Relaxed surfaces of Fe3PtB2 (P-1)

Miller indices refer to the conventional cell with roughly a = 4.2 Å, b = 4.2 Å, c = 7.2 Å, alpha = 81.5°, beta = 81.5°, gamma = 89.0°. A slab's termination, or an adsorbate's site, needn't be the most stable one. Unless it was free, the lattice is the bulk crystal's, which may come from another functional.

A (001) slab (4 B, 6 Fe and 2 Pt atoms, net moment 15.1 μB), relaxed in r2SCAN with the first 8 atoms held:
12
Lattice="4.1288 0 0 -0.0212 4.1426 0 0 0 19.7265" pbc="T T F"
Fe 2.581 1.552 5.986
Fe 0.518 3.629 5.984
B 0.523 1.553 6.348
B 2.575 3.632 6.354
B 3.611 2.591 7.44
B 1.552 0.527 7.472
Fe 3.621 0.529 8.042
Fe 1.538 2.596 8.05
Pt 1.553 0.486 9.685
Fe 3.612 2.601 9.693
Fe 3.623 0.712 11.247
Pt 1.554 2.54 11.346

A (001) slab (4 B, 6 Fe and 2 Pt atoms, net moment 15.2 μB), relaxed in r2SCAN with the first 4 atoms held:
12
Lattice="4.1288 0 0 -0.0212 4.1426 0 0 0 19.7265" pbc="T T F"
Pt 1.56 2.574 5.894
Fe 3.625 0.711 5.987
Fe 3.619 2.587 7.544
Pt 1.556 0.526 7.558
Fe 3.625 0.551 9.174
Fe 1.554 2.614 9.165
B 1.555 0.533 9.802
B 3.617 2.614 9.819
B 0.528 1.571 10.89
B 2.58 3.649 10.893
Fe 2.587 1.57 11.255
Fe 0.519 3.643 11.26

A (001) slab with O added as an adsorbate (8 B, 12 Fe, 1 O and 4 Pt atoms, net moment 32 μB), relaxed in r2SCAN with the first 8 atoms held:
25
Lattice="4.1076 4.1426 0 -4.15 4.1426 0 0 0 19.7265" pbc="T T F"
Pt -2.569 2.574 5.894
Pt 1.56 2.574 5.894
Fe -0.504 0.711 5.987
Fe -0.525 4.853 5.987
Fe -0.509 2.587 7.544
Fe -0.531 6.73 7.544
Pt -2.594 4.668 7.558
Pt 1.535 4.668 7.558
Fe -0.525 0.533 9.163
Fe -2.548 2.607 9.184
Fe 1.611 2.635 9.227
Fe -0.519 4.717 9.199
B -0.489 2.648 9.832
B -2.576 4.668 9.785
B 1.549 4.657 9.791
B -0.518 6.779 9.79
B 0.527 1.559 10.761
B 0.543 5.746 10.818
B -1.557 3.636 10.896
Fe -1.492 1.512 11.296
Fe -3.662 3.687 11.274
Fe 0.525 3.672 11.36
Fe -1.538 5.711 11.389
B 2.707 3.797 12.237
O 1.945 2.925 12.824

A (001) slab (8 B, 12 Fe and 4 Pt atoms, net moment 30.1 μB), relaxed in r2SCAN with the first 8 atoms held:
24
Lattice="4.1076 4.1426 0 -4.15 4.1426 0 0 0 19.7265" pbc="T T F"
Pt -2.569 2.574 5.894
Pt 1.56 2.574 5.894
Fe -0.504 0.711 5.987
Fe -0.525 4.853 5.987
Fe -0.509 2.587 7.544
Fe -0.531 6.73 7.544
Pt -2.594 4.668 7.558
Pt 1.535 4.668 7.558
Fe -0.504 0.549 9.172
Fe -2.573 2.611 9.165
Fe 1.555 2.613 9.165
Fe -0.523 4.691 9.175
B -0.512 2.612 9.822
B -2.593 4.674 9.803
B 1.538 4.675 9.804
B -0.532 6.755 9.82
B 0.529 1.568 10.887
B -1.548 3.647 10.891
B 2.581 3.647 10.888
B 0.508 5.711 10.891
Fe -1.54 1.568 11.258
Fe -3.61 3.641 11.257
Fe 0.52 3.64 11.261
Fe -1.562 5.711 11.255
